Relaxed crystal structures

Ta2NbCo9 (P-3m1), relaxed in r2SCAN:
{"group": "P-3m1", "cell": {"a": 5.12, "c": 6.271}, "sites": [["Nb", "1a", 0, 0, 0], ["Ta", "2d", "1/3", "2/3", 0.3331], ["Co", "3e", 0.5, 0, 0], ["Co", "6i", 0.8333, 0.1667, 0.3334]]}

WCo3 (P63/mmc), no spin, relaxed in r2SCAN:
{"group": "P6_3/mmc", "cell": {"a": 5.056, "c": 4.049}, "sites": [["W", "2c", "1/3", "2/3", 0.25], ["Co", "6h", 0.8386, 0.6772, 0.25]]}

TiTa2Co9 (P63/mmc), no spin, relaxed in r2SCAN:
{"group": "P6_3/mmc", "cell": {"a": 5.091, "c": 12.298}, "sites": [["Ti", "2c", "1/3", "2/3", 0.25], ["Ta", "4f", "1/3", "2/3", 0.5831], ["Co", "6h", 0.8423, 0.6846, 0.25], ["Co", "12k", 0.8418, 0.6836, 0.584]]}

TiTa2Co9 (P-3m1), relaxed in r2SCAN:
{"group": "P-3m1", "cell": {"a": 5.102, "c": 6.253}, "sites": [["Ti", "1a", 0, 0, 0], ["Ta", "2d", "1/3", "2/3", 0.3407], ["Co", "3e", 0.5, 0, 0], ["Co", "6i", 0.8343, 0.1657, 0.3296]]}

TiV2Co9 (P-3m1), relaxed in r2SCAN:
{"group": "P-3m1", "cell": {"a": 5.007, "c": 6.128}, "sites": [["Ti", "1a", 0, 0, 0], ["V", "2d", "1/3", "2/3", 0.3266], ["Co", "3e", 0.5, 0, 0], ["Co", "6i", 0.831, 0.169, 0.3386]]}

Ta2Co9Si (P-3m1), relaxed in r2SCAN:
{"group": "P-3m1", "cell": {"a": 5.078, "c": 6.171}, "sites": [["Si", "1a", 0, 0, 0], ["Ta", "2d", "1/3", "2/3", 0.3575], ["Co", "3e", 0.5, 0, 0], ["Co", "6i", 0.8379, 0.1621, 0.3197]]}

WTc2Co9 (P-3m1), no spin, relaxed in r2SCAN:
{"group": "P-3m1", "cell": {"a": 5.004, "c": 6.135}, "sites": [["W", "1a", 0, 0, 0], ["Tc", "2d", "1/3", "2/3", 0.3302], ["Co", "3e", 0.5, 0, 0], ["Co", "6i", 0.8318, 0.1682, 0.3355]]}

Ti2WCo9 (P-3m1), relaxed in r2SCAN:
{"group": "P-3m1", "cell": {"a": 5.051, "c": 6.191}, "sites": [["W", "1a", 0, 0, 0], ["Ti", "2d", "1/3", "2/3", 0.3302], ["Co", "3e", 0.5, 0, 0], ["Co", "6i", 0.8337, 0.1663, 0.3331]]}

TiTa2Co9 (P4/mmm), relaxed in r2SCAN:
{"group": "P4/mmm", "cell": {"a": 3.607, "c": 10.834}, "sites": [["Ti", "1a", 0, 0, 0], ["Ta", "2g", 0, 0, 0.3335], ["Co", "1c", 0.5, 0.5, 0], ["Co", "2h", 0.5, 0.5, 0.3312], ["Co", "4i", 0, 0.5, 0.1627], ["Co", "2e", 0, 0.5, 0.5]]}

YTa2Co9 (R-3m), no spin, relaxed in r2SCAN:
{"group": "R-3m", "cell": {"a": 4.727, "c": 23.082}, "sites": [["Y", "3a", 0, 0, 0], ["Ta", "6c", 0, 0, 0.1406], ["Co", "3b", 0, 0, 0.5], ["Co", "6c", 0, 0, 0.3344], ["Co", "18h", 0.5022, 0.4978, 0.0852]]}

HfTa2Co9 (P-3m1), relaxed in r2SCAN:
{"group": "P-3m1", "cell": {"a": 5.155, "c": 6.313}, "sites": [["Hf", "1a", 0, 0, 0], ["Ta", "2d", "1/3", "2/3", 0.3306], ["Co", "3e", 0.5, 0, 0], ["Co", "6i", 0.8315, 0.1685, 0.338]]}
